Relaxed structures from a DFT study of interstitial C in SiO2 (P3221)

They can include metastable forms, forms that only their symmetry keeps from distorting, and reference structures, such as a clean host or a free molecule. Many lattices were held, and may come from another functional. Learned potentials proposed many of the starting structures, and made any amorphous part.

A supercell with the defect (1 C, 48 O and 24 Si atoms), relaxed in r2SCAN:
73
Lattice="0 -8.5203 -5.416 0 8.5203 -5.416 9.8384 0 -5.416" pbc="T T T"
O 8.105 0.628 -13.771
O 8.722 3.154 -13.301
O 6.333 -1.221 -13.221
Si 9.503 -4.176 -12.823
Si 9.697 4.277 -12.671
Si 7.195 -0.013 -12.603
O 8.673 -3.022 -12.052
O 6.171 1.087 -12.019
O 8.797 5.447 -12.018
O 3.29 -0.643 -11.503
O 5.653 3.6 -11.452
O 8.155 -0.545 -11.413
Si 6.192 2.208 -10.856
Si 8.706 6.572 -10.861
Si 3.776 -2.033 -10.85
Si 8.697 -1.952 -10.83
O 7.706 2.411 -10.347
O 7.703 -6.053 -10.221
O 5.232 -1.82 -10.195
O 2.812 2.311 -10.159
O 2.74 -2.507 -9.699
O 7.718 -2.491 -9.66
O 7.737 6.031 -9.676
O 0.296 1.697 -9.582
O 5.293 1.712 -9.607
Si 1.278 -2.203 -9.089
Si 8.634 2.006 -9.093
Si 8.656 -6.529 -9.003
Si 6.249 -2.282 -9.028
Si 3.826 1.918 -8.97
Si 6.272 6.248 -9.028
O 0.591 -3.576 -8.59
O 5.773 -3.679 -8.374
O 8.135 0.643 -8.396
O 5.715 4.852 -8.435
O 3.313 0.551 -8.298
O 8.536 3.2 -7.999
O 3.796 -5.331 -7.877
O 1.383 -1.158 -7.86
O 6.278 -1.139 -7.887
O 3.86 3.085 -7.857
Si 4.789 -4.238 -7.217
Si 2.307 -0.026 -7.173
Si 7.192 0.018 -7.24
Si 4.795 4.249 -7.247
O 3.964 -3.016 -6.583
O 1.351 1.128 -6.566
O 6.24 1.145 -6.586
O 3.841 5.374 -6.601
O 1.32 -7.497 -6.529
C 0.903 -4.79 -6.15
O 8.124 -0.586 -6.071
O 0.785 3.64 -6.096
O 5.741 3.661 -6.072
O 3.211 -0.6 -5.971
O 1.644 -3.846 -5.875
Si 3.822 -1.962 -5.368
Si 1.296 2.27 -5.42
Si 6.22 2.267 -5.42
Si 1.331 -6.418 -5.336
O 0.329 -1.739 -4.783
O 5.294 -1.696 -4.759
O 2.76 2.514 -4.79
O 0.325 6.915 -4.837
O 0.305 1.82 -4.218
O 5.22 1.809 -4.233
O 2.875 -2.419 -4.139
Si 1.347 -2.268 -3.633
Si 3.75 2.04 -3.604
O 0.799 -3.662 -3.021
O 3.215 0.667 -2.948
O 1.366 -1.173 -2.443
Si 2.314 -0.041 -1.809

A supercell with the defect (1 C, 48 O and 24 Si atoms), relaxed in HSE06:
73
Lattice="0 -8.5203 -5.416 0 8.5203 -5.416 9.8384 0 -5.416" pbc="T T T"
O 8.109 0.643 -13.763
O 8.73 3.165 -13.311
O 6.347 -1.213 -13.23
Si 9.51 -4.175 -12.821
Si 9.705 4.277 -12.668
Si 7.206 -0.013 -12.604
O 8.675 -3.034 -12.044
O 6.183 1.076 -12.007
O 8.809 5.437 -12.006
O 3.291 -0.656 -11.515
O 5.661 3.586 -11.464
O 8.169 -0.555 -11.427
Si 3.768 -2.04 -10.851
Si 6.19 2.201 -10.855
Si 8.701 6.565 -10.859
Si 8.694 -1.958 -10.832
O 7.694 2.411 -10.331
O 7.687 -6.048 -10.21
O 5.213 -1.824 -10.184
O 2.797 2.309 -10.145
O 2.722 -2.505 -9.711
O 7.703 -2.484 -9.673
O 7.723 6.027 -9.687
O 0.279 1.702 -9.601
O 5.279 1.712 -9.618
Si 1.271 -2.196 -9.089
Si 8.634 2.008 -9.091
Si 8.651 -6.52 -9.005
Si 6.243 -2.274 -9.029
Si 3.821 1.922 -8.97
Si 6.268 6.252 -9.026
O 0.591 -3.564 -8.582
O 5.783 -3.665 -8.362
O 8.142 0.652 -8.386
O 5.714 4.864 -8.425
O 3.318 0.561 -8.288
O 8.553 3.201 -8.001
O 3.809 -5.32 -7.89
O 1.392 -1.151 -7.868
O 6.282 -1.126 -7.899
O 3.866 3.092 -7.866
Si 4.8 -4.238 -7.217
Si 2.315 -0.028 -7.173
Si 7.198 0.018 -7.241
Si 4.797 4.248 -7.246
O 3.976 -3.028 -6.568
O 1.363 1.118 -6.557
O 6.253 1.14 -6.579
O 3.843 5.363 -6.592
O 1.331 -7.501 -6.525
C 0.912 -4.792 -6.154
O 8.123 -0.601 -6.081
O 0.787 3.624 -6.104
O 5.741 3.651 -6.081
O 3.218 -0.614 -5.982
O 1.651 -3.859 -5.878
Si 3.82 -1.969 -5.365
Si 1.294 2.262 -5.419
Si 6.216 2.263 -5.421
Si 1.327 -6.421 -5.338
O 0.318 -1.748 -4.777
O 2.747 2.514 -4.778
O 0.308 6.919 -4.825
O 5.282 -1.694 -4.746
O 0.294 1.813 -4.23
O 5.207 1.806 -4.247
O 2.864 -2.419 -4.146
Si 1.344 -2.263 -3.633
Si 3.748 2.046 -3.604
O 0.806 -3.649 -3.006
O 3.224 0.68 -2.936
O 1.371 -1.157 -2.459
Si 2.32 -0.039 -1.812

A supercell with the defect (1 C, 48 O and 24 Si atoms), relaxed in PBEsol:
73
Lattice="0 -8.5203 -5.416 0 8.5203 -5.416 9.8384 0 -5.416" pbc="T T T"
O 8.101 0.604 -13.792
O 8.703 3.14 -13.283
O 6.311 -1.233 -13.206
Si 9.495 -4.179 -12.822
Si 9.688 4.278 -12.672
Si 7.183 -0.013 -12.607
O 8.657 -3.01 -12.064
O 6.153 1.103 -12.04
O 8.78 5.461 -12.036
O 3.284 -0.622 -11.481
O 8.148 -0.525 -11.4
O 5.651 3.623 -11.429
Si 6.197 2.214 -10.856
Si 8.71 6.579 -10.859
Si 3.778 -2.028 -10.847
Si 8.699 -1.943 -10.83
O 7.726 2.418 -10.368
O 7.724 -6.044 -10.239
O 5.25 -1.811 -10.21
O 2.835 2.326 -10.175
O 2.757 -2.519 -9.679
O 7.755 6.022 -9.66
O 7.737 -2.499 -9.643
O 0.318 1.689 -9.564
O 5.317 1.699 -9.591
Si 1.28 -2.21 -9.087
Si 8.638 1.999 -9.095
Si 8.661 -6.537 -9.004
Si 6.252 -2.29 -9.026
Si 3.834 1.909 -8.97
Si 6.274 6.24 -9.029
O 0.585 -3.596 -8.609
O 5.711 4.831 -8.451
O 5.773 -3.702 -8.388
O 8.135 0.62 -8.415
O 3.309 0.526 -8.318
O 8.515 3.187 -7.984
O 3.783 -5.348 -7.858
O 6.26 -1.154 -7.866
O 1.363 -1.172 -7.841
O 3.848 3.068 -7.836
Si 4.783 -4.241 -7.216
Si 2.298 -0.026 -7.173
Si 7.185 0.018 -7.24
Si 4.788 4.248 -7.245
O 3.944 -3.005 -6.604
O 1.337 1.142 -6.584
O 6.225 1.161 -6.605
O 3.822 5.386 -6.617
O 1.306 -7.476 -6.549
C 0.905 -4.765 -6.139
O 8.12 -0.564 -6.051
O 0.786 3.663 -6.082
O 5.74 3.685 -6.052
O 3.208 -0.58 -5.954
O 1.636 -3.809 -5.868
Si 3.823 -1.958 -5.369
Si 1.301 2.279 -5.42
Si 6.226 2.274 -5.42
Si 1.338 -6.403 -5.335
O 0.344 6.925 -4.851
O 0.343 -1.718 -4.795
O 5.311 -1.691 -4.779
O 2.78 2.524 -4.804
O 0.323 1.813 -4.202
O 5.241 1.797 -4.218
O 2.893 -2.425 -4.12
Si 1.349 -2.274 -3.635
Si 3.755 2.03 -3.603
O 0.791 -3.683 -3.044
O 3.215 0.642 -2.966
O 1.349 -1.189 -2.423
Si 2.305 -0.042 -1.807

A supercell with the defect (1 C, 48 O and 24 Si atoms), relaxed in RPBE:
73
Lattice="0 -8.5203 -5.416 0 8.5203 -5.416 9.8384 0 -5.416" pbc="T T T"
O 8.089 0.587 -13.813
O 8.693 3.127 -13.271
O 6.293 -1.242 -13.186
Si 9.481 -4.186 -12.818
Si 9.682 4.277 -12.674
Si 7.174 -0.011 -12.607
O 8.642 -3.005 -12.068
O 6.141 1.115 -12.047
O 8.761 5.464 -12.048
O 3.281 -0.607 -11.463
O 8.153 -0.507 -11.396
O 5.654 3.644 -11.415
Si 6.201 2.224 -10.853
Si 8.709 6.579 -10.858
Si 3.778 -2.025 -10.839
Si 8.704 -1.933 -10.831
O 7.74 2.425 -10.375
O 7.745 -6.03 -10.256
O 5.262 -1.804 -10.216
O 2.846 2.321 -10.195
O 2.77 -2.531 -9.657
O 7.757 6.013 -9.651
O 7.753 -2.499 -9.633
O 5.329 1.698 -9.579
O 0.332 1.671 -9.548
Si 1.28 -2.224 -9.079
Si 8.642 1.99 -9.093
Si 8.664 -6.545 -9.007
Si 6.259 -2.294 -9.025
Si 3.832 1.903 -8.973
Si 6.269 6.242 -9.026
O 0.581 -3.618 -8.613
O 5.693 4.823 -8.468
O 5.785 -3.722 -8.402
O 8.142 0.598 -8.424
O 3.306 0.509 -8.332
O 8.495 3.173 -7.97
O 6.251 -1.163 -7.852
O 3.771 -5.345 -7.847
O 1.344 -1.18 -7.827
O 3.823 3.063 -7.83
Si 4.785 -4.233 -7.217
Si 2.287 -0.023 -7.175
Si 7.184 0.016 -7.237
Si 4.772 4.249 -7.247
O 1.284 -7.475 -6.564
O 3.96 -2.972 -6.624
O 1.32 1.155 -6.596
O 6.217 1.166 -6.612
O 3.801 5.391 -6.619
C 0.895 -4.776 -6.141
O 0.789 3.684 -6.072
O 5.738 3.699 -6.05
O 8.126 -0.55 -6.038
O 1.653 -3.829 -5.897
O 3.202 -0.553 -5.941
Si 3.831 -1.937 -5.372
Si 1.306 2.288 -5.419
Si 6.233 2.283 -5.422
Si 1.336 -6.411 -5.336
O 0.354 6.919 -4.856
O 0.358 -1.702 -4.804
O 5.322 -1.656 -4.78
O 2.796 2.533 -4.814
O 0.339 1.81 -4.188
O 5.259 1.797 -4.205
O 2.905 -2.434 -4.121
Si 1.354 -2.278 -3.637
Si 3.762 2.032 -3.6
O 0.789 -3.696 -3.057
O 3.223 0.632 -2.969
O 1.346 -1.2 -2.414
Si 2.302 -0.042 -1.806
